Relaxed crystal structures

Ca2Ta(PO4)3 (Fddd), relaxed in r2SCAN:
{"group": "Fddd", "origin": 1, "cell": {"a": 9.18, "b": 29.744, "c": 5.897}, "sites": [["Ta", "8a", 0, 0, 0], ["Ca", "16f", 0, 0.3371, 0], ["P", "8b", 0, 0, 0.5], ["P", "16f", 0, 0.326, 0.5], ["O", "32h", 0.0877, -0.0273, 0.3238], ["O", "32h", 0.0948, 0.2958, 0.3358], ["O", "32h", -0.0979, 0.3535, 0.3503]]}

Ca2ThMoO4(PO4)2 (I41/amd), relaxed in r2SCAN:
{"group": "I4_1/amd", "origin": 1, "cell": {"a": 7.143, "c": 18.817}, "sites": [["Th", "4a", 0, 0, 0], ["Ca", "8e", 0, 0, 0.3344], ["Mo", "4b", 0, 0, 0.5], ["P", "8e", 0, 0, 0.1672], ["O", "16h", 0, 0.1689, -0.1158], ["O", "16h", 0, 0.1721, 0.2175], ["O", "16h", 0, 0.1921, -0.4422]]}

LiCaPO4 (I-4), relaxed in r2SCAN:
{"group": "I-4", "cell": {"a": 5.065, "c": 6.215}, "sites": [["P", "2a", 0, 0, 0], ["Ca", "2b", 0, 0, 0.5], ["Li", "2c", 0, 0.5, 0.25], ["O", "8g", 0.1593, 0.1915, 0.1429]]}

Ca2LaReO4(PO4)2 (I41/amd), relaxed in r2SCAN:
{"group": "I4_1/amd", "origin": 1, "cell": {"a": 7.22, "c": 18.866}, "sites": [["La", "4a", 0, 0, 0], ["Ca", "8e", 0, 0, 0.3287], ["Re", "4b", 0, 0, 0.5], ["P", "8e", 0, 0, 0.1692], ["O", "16h", 0, 0.1726, -0.1208], ["O", "16h", 0, 0.1679, 0.2206], ["O", "16h", 0, 0.1875, -0.4438]]}

CsCaPO4 (I-4), relaxed in r2SCAN:
{"group": "I-4", "cell": {"a": 6.04, "c": 7.969}, "sites": [["P", "2a", 0, 0, 0], ["Cs", "2b", 0, 0, 0.5], ["Ca", "2c", 0, 0.5, 0.25], ["O", "8g", 0.0692, 0.1968, 0.1116]]}

LiCa3Zn(PO4)3 (Cc), relaxed in r2SCAN:
{"group": "Cc", "cell": {"a": 7.526, "b": 12.619, "c": 10.116, "beta": 90.11}, "sites": [["Zn", "4a", 0.142, 0.0743, 0.0032], ["Li", "4a", 0.7945, 0.0035, 0.0007], ["Ca", "4a", 0.2743, 0.2596, 0.2211], ["Ca", "4a", 0.4928, 0.006, 0.2135], ["Ca", "4a", 0.2446, 0.7456, 0.2092], ["P", "4a", -0.001, 0.0006, 0.2492], ["P", "4a", 0.5077, 0.1696, 0.499], ["P", "4a", 0.5038, 0.1617, 0.9254], ["O", "4a", -0.0027, 0.0168, 0.4], ["O", "4a", 0.4982, 0.1705, 0.0774], ["O", "4a", 0.5082, 0.1614, 0.3468], ["O", "4a", 1.005, 0.8819, 0.2175], ["O", "4a", 0.1733, 0.055, 0.1934], ["O", "4a", 0.8355, 0.0556, 0.1873], ["O", "4a", 0.3409, 0.1223, 0.5619], ["O", "4a", 0.6652, 0.1113, 0.5633], ["O", "4a", 0.0219, 0.7863, 0.5425], ["O", "4a", 0.3322, 0.1034, 0.8779], ["O", "4a", 0.6608, 0.0932, 0.8801], ["O", "4a", 0.0095, 0.7645, 0.8478]]}

Ca2ThMoO4(AsO4)(PO4) (I41md), relaxed in r2SCAN:
{"group": "I4_1md", "cell": {"a": 7.203, "c": 19.097}, "sites": [["Th", "4a", 0, 0, -0.0007], ["P", "4a", 0, 0, 0.1657], ["Ca", "4a", 0, 0, 0.3318], ["Mo", "4a", 0, 0, 0.4968], ["Ca", "4a", 0, 0, 0.6619], ["As", "4a", 0, 0, 0.8308], ["O", "8b", 0, 0.3325, 0.3645], ["O", "8b", 0, 0.171, 0.2152], ["O", "8b", 0, 0.3088, 0.6899], ["O", "8b", 0, 0.1907, 0.5543], ["O", "8b", 0, 0.3177, 0.0249], ["O", "8b", 0, 0.1789, 0.8877]]}

Ca2ZnAlO3(PO4) (P21), relaxed in r2SCAN:
{"group": "P2_1", "cell": {"a": 7.971, "b": 7.672, "c": 5.067, "beta": 90.76}, "sites": [["Zn", "2a", 0.7527, 0, 0.0156], ["Ca", "2a", 0.1073, 0.1679, 0.4912], ["Ca", "2a", 0.4695, 0.8534, 0.5115], ["P", "2a", 0.8962, 0.3495, 0.9164], ["Al", "2a", 0.612, 0.63, 0.9537], ["O", "2a", 0.7389, 0.4554, 0.8193], ["O", "2a", 0.913, 0.3513, 0.213], ["O", "2a", 0.8769, 0.1676, 0.7941], ["O", "2a", 0.0446, 0.4332, 0.765], ["O", "2a", 0.6225, 0.63, 0.292], ["O", "2a", 0.6985, 0.8087, 0.7893], ["O", "2a", 0.4249, 0.5896, 0.7803]]}
